Relaxed structures: I4/mmm In(001) on I4/mcm Hf2Si(001)

4 cells of In(001) on 1 of Hf2Si(001), with [010] along [100]; the film is strained by −1.1% and −1.1% in the plane and +2.8% along its normal. The learned potential PET-MAD placed the film on the substrate, for up to three pairs of terminations. DFT then relaxed up to 6 Å on each side of the interface, with the rest of the substrate held and the rest of the film rigid, and the same atoms of each slab alone.

The interface (20 Hf, 20 In and 10 Si atoms), relaxed in r2SCAN+rVV10:
50
Lattice="6.5379 0 0 0 6.5379 0 0 0 38.4" pbc="T T F"
Si 6.536 0.005 7.591
Si 3.271 3.27 7.59
Hf 2.174 1.095 8.73
Hf 5.445 2.179 8.736
Hf 1.094 4.365 8.727
Hf 4.362 5.445 8.728
Si 0.001 0 10.04
Si 3.267 3.271 10.04
Hf 4.286 1.019 11.312
Hf 1.018 2.25 11.315
Hf 5.519 4.287 11.313
Hf 2.249 5.52 11.316
Si 0 0 12.626
Si 3.269 3.269 12.626
Hf 2.246 1.023 13.915
Hf 5.515 2.246 13.915
Hf 1.023 4.292 13.915
Hf 4.292 5.515 13.915
Si 3.271 3.268 15.206
Si 6.536 6.537 15.206
Hf 4.297 1.026 16.53
Hf 1.02 2.248 16.528
Hf 5.511 4.295 16.53
Hf 2.249 5.517 16.528
Si 6.531 0.003 17.789
Si 3.276 3.272 17.788
Hf 2.223 1.06 18.991
Hf 5.482 2.21 19.041
Hf 1.047 4.33 18.99
Hf 4.324 5.478 19.04
In 0.21 0.22 21.184
In 3.065 3.494 21.183
In 3.631 0.443 21.524
In 6.19 3.701 21.524
In 1.782 1.898 23.649
In 1.527 5.167 23.638
In 5.096 1.98 23.811
In 4.753 5.254 23.804
In 0.031 0.325 26.178
In 3.3 0.325 26.178
In 0.031 3.594 26.178
In 3.3 3.594 26.178
In 1.665 1.951 28.562
In 4.934 1.951 28.562
In 1.665 5.22 28.562
In 4.934 5.22 28.562
In 0.031 0.321 30.96
In 3.3 0.321 30.96
In 0.031 3.589 30.96
In 3.3 3.589 30.96

The slab of I4/mcm Hf2Si(001) alone (20 Hf and 10 Si atoms), relaxed in r2SCAN+rVV10:
30
Lattice="6.5379 0 0 0 6.5379 0 0 0 25.6" pbc="T T F"
Si 6.536 0.005 7.093
Si 3.271 3.27 7.092
Hf 2.174 1.095 8.231
Hf 5.445 2.179 8.237
Hf 1.094 4.365 8.228
Hf 4.362 5.445 8.23
Si 0.001 0 9.542
Si 3.267 3.271 9.542
Hf 4.286 1.019 10.814
Hf 1.018 2.25 10.816
Hf 5.519 4.287 10.815
Hf 2.249 5.52 10.817
Si 0 0 12.127
Si 3.269 3.269 12.127
Hf 2.246 1.023 13.416
Hf 5.515 2.246 13.416
Hf 1.023 4.292 13.416
Hf 4.292 5.515 13.416
Si 0 0 14.698
Si 3.269 3.269 14.698
Hf 4.295 1.027 16.022
Hf 1.026 2.243 16.021
Hf 5.511 4.295 16.021
Hf 2.243 5.511 16.021
Si 0 0 17.335
Si 3.269 3.269 17.335
Hf 2.225 1.043 18.505
Hf 5.495 2.226 18.504
Hf 1.045 4.313 18.506
Hf 4.312 5.494 18.505

The strained slab of I4/mmm In(001) alone (20 In atoms), relaxed in r2SCAN+rVV10:
20
Lattice="6.5379 0 0 0 6.5379 0 0 0 23.04" pbc="T T F"
In 0.03 0.309 6.619
In 3.299 0.309 6.619
In 0.03 3.578 6.619
In 3.299 3.578 6.619
In 1.665 1.944 9.063
In 4.933 1.944 9.063
In 1.665 5.213 9.063
In 4.933 5.213 9.063
In 0.031 0.31 11.519
In 3.3 0.31 11.519
In 0.031 3.579 11.519
In 3.3 3.579 11.519
In 1.666 1.936 13.903
In 4.934 1.936 13.903
In 1.666 5.205 13.903
In 4.934 5.205 13.903
In 0.031 0.306 16.301
In 3.3 0.306 16.301
In 0.031 3.575 16.301
In 3.3 3.575 16.301

The interface (20 Hf, 20 In and 10 Si atoms), relaxed in r2SCAN+rVV10:
50
Lattice="6.5379 0 0 0 6.5379 0 0 0 38.4" pbc="T T F"
Si 3.275 3.272 7.508
Hf 2.204 1.096 8.719
Hf 5.445 2.21 8.726
Hf 1.098 4.335 8.719
Hf 4.327 5.446 8.724
Si 0.001 0 9.917
Si 3.268 3.27 9.979
Hf 4.293 1.018 11.219
Hf 1.019 2.244 11.222
Hf 5.521 4.294 11.221
Hf 2.244 5.521 11.224
Si 0.001 0 12.518
Si 3.271 3.269 12.551
Hf 2.246 1.023 13.825
Hf 5.515 2.246 13.825
Hf 1.023 4.292 13.825
Hf 4.292 5.515 13.825
Si 0 0.001 15.119
Si 3.269 3.27 15.104
Hf 4.293 1.027 16.416
Hf 1.026 2.247 16.416
Hf 5.513 4.293 16.416
Hf 2.246 5.514 16.416
Si 0.001 0.002 17.723
Si 3.269 3.271 17.691
Hf 2.243 1.048 18.934
Hf 5.493 2.246 18.933
Hf 1.048 4.299 18.935
Hf 4.296 5.494 18.933
Si 3.271 3.272 20.201
In 4.486 0.862 21.363
In 0.86 2.062 21.366
In 5.681 4.49 21.366
In 2.057 5.685 21.369
In 3.276 3.301 23.417
In 0.006 0.023 23.697
In 3.276 0.038 23.995
In 0.011 3.296 23.995
In 1.647 1.671 26.175
In 4.916 1.671 26.175
In 1.647 4.939 26.175
In 4.916 4.939 26.175
In 0.012 0.027 28.558
In 3.281 0.027 28.558
In 0.012 3.296 28.558
In 3.281 3.296 28.558
In 1.647 1.666 30.956
In 4.916 1.666 30.956
In 1.647 4.935 30.956
In 4.916 4.935 30.956

The slab of I4/mcm Hf2Si(001) alone (20 Hf and 10 Si atoms), relaxed in r2SCAN+rVV10:
30
Lattice="6.5379 0 0 0 6.5379 0 0 0 25.92" pbc="T T F"
Si 3.275 3.272 6.645
Hf 2.204 1.096 7.856
Hf 5.445 2.21 7.863
Hf 1.098 4.335 7.856
Hf 4.327 5.446 7.862
Si 0.001 0 9.055
Si 3.268 3.27 9.116
Hf 4.293 1.018 10.356
Hf 1.019 2.244 10.36
Hf 5.521 4.294 10.358
Hf 2.244 5.521 10.361
Si 0.001 0 11.655
Si 3.271 3.269 11.688
Hf 2.246 1.023 12.962
Hf 5.515 2.246 12.962
Hf 1.023 4.292 12.962
Hf 4.292 5.515 12.962
Si 0 0 14.248
Si 3.269 3.269 14.231
Hf 4.296 1.026 15.571
Hf 1.026 2.242 15.571
Hf 5.511 4.296 15.571
Hf 2.242 5.511 15.571
Si 3.269 3.269 16.836
Si 0 0 16.882
Hf 2.212 1.059 18.059
Hf 5.478 2.212 18.059
Hf 1.06 4.325 18.059
Hf 4.325 5.478 18.059
Si 3.269 3.269 19.271

The interface (20 Hf, 20 In and 10 Si atoms), relaxed in r2SCAN+rVV10:
50
Lattice="6.5379 0 0 0 6.5379 0 0 0 35.84" pbc="T T F"
Hf 4.332 1.062 6.732
Hf 1.061 2.208 6.735
Hf 5.475 4.332 6.735
Hf 2.209 5.481 6.737
Si 6.537 0 7.955
Si 3.27 3.268 7.954
Hf 2.243 1.027 9.21
Hf 5.511 2.243 9.213
Hf 1.025 4.297 9.21
Hf 4.296 5.51 9.211
Si 0.002 0 10.52
Si 3.27 3.268 10.52
Hf 4.292 1.023 11.819
Hf 1.023 2.246 11.819
Hf 5.515 4.292 11.819
Hf 2.246 5.515 11.819
Si 3.269 3.268 13.095
Si 0 6.537 13.095
Hf 2.243 1.024 14.4
Hf 5.512 2.242 14.4
Hf 1.026 4.293 14.4
Hf 4.295 5.511 14.4
Si 3.269 3.267 15.651
Si 0 6.536 15.651
Hf 4.317 1.046 16.968
Hf 1.05 2.216 16.97
Hf 5.489 4.315 16.968
Hf 2.218 5.485 16.97
Si 3.268 3.265 18.1
Si 0 6.534 18.1
In 2.242 1.021 19.517
In 5.508 2.236 19.507
In 1.025 4.289 19.518
In 4.297 5.506 19.509
In 3.243 3.214 21.759
In 0.007 6.475 21.759
In 6.514 3.199 22.204
In 3.271 6.473 22.204
In 1.623 1.571 24.387
In 4.892 1.571 24.387
In 1.623 4.84 24.387
In 4.892 4.84 24.387
In 3.257 3.197 26.77
In 6.527 3.197 26.77
In 3.257 6.466 26.77
In 6.527 6.466 26.77
In 1.623 1.566 29.169
In 4.892 1.566 29.169
In 1.623 4.835 29.169
In 4.892 4.835 29.169

The slab of I4/mcm Hf2Si(001) alone (20 Hf and 10 Si atoms), relaxed in r2SCAN+rVV10:
30
Lattice="6.5379 0 0 0 6.5379 0 0 0 25.6" pbc="T T F"
Hf 4.332 1.062 7.1
Hf 1.061 2.208 7.103
Hf 5.475 4.332 7.103
Hf 2.209 5.481 7.106
Si 6.537 0 8.323
Si 3.27 3.268 8.323
Hf 2.243 1.027 9.579
Hf 5.511 2.243 9.581
Hf 1.025 4.297 9.578
Hf 4.296 5.51 9.579
Si 0.002 0 10.888
Si 3.27 3.268 10.889
Hf 4.292 1.023 12.188
Hf 1.023 2.246 12.188
Hf 5.515 4.292 12.188
Hf 2.246 5.515 12.188
Si 0 0 13.447
Si 3.269 3.269 13.447
Hf 2.246 1.023 14.781
Hf 5.515 2.246 14.781
Hf 1.024 4.292 14.781
Hf 4.292 5.515 14.781
Si 0 0 16.055
Si 3.269 3.269 16.055
Hf 4.348 1.079 17.327
Hf 1.081 2.188 17.328
Hf 5.459 4.348 17.328
Hf 2.189 5.458 17.329
Si 0 0 18.487
Si 3.27 3.269 18.487
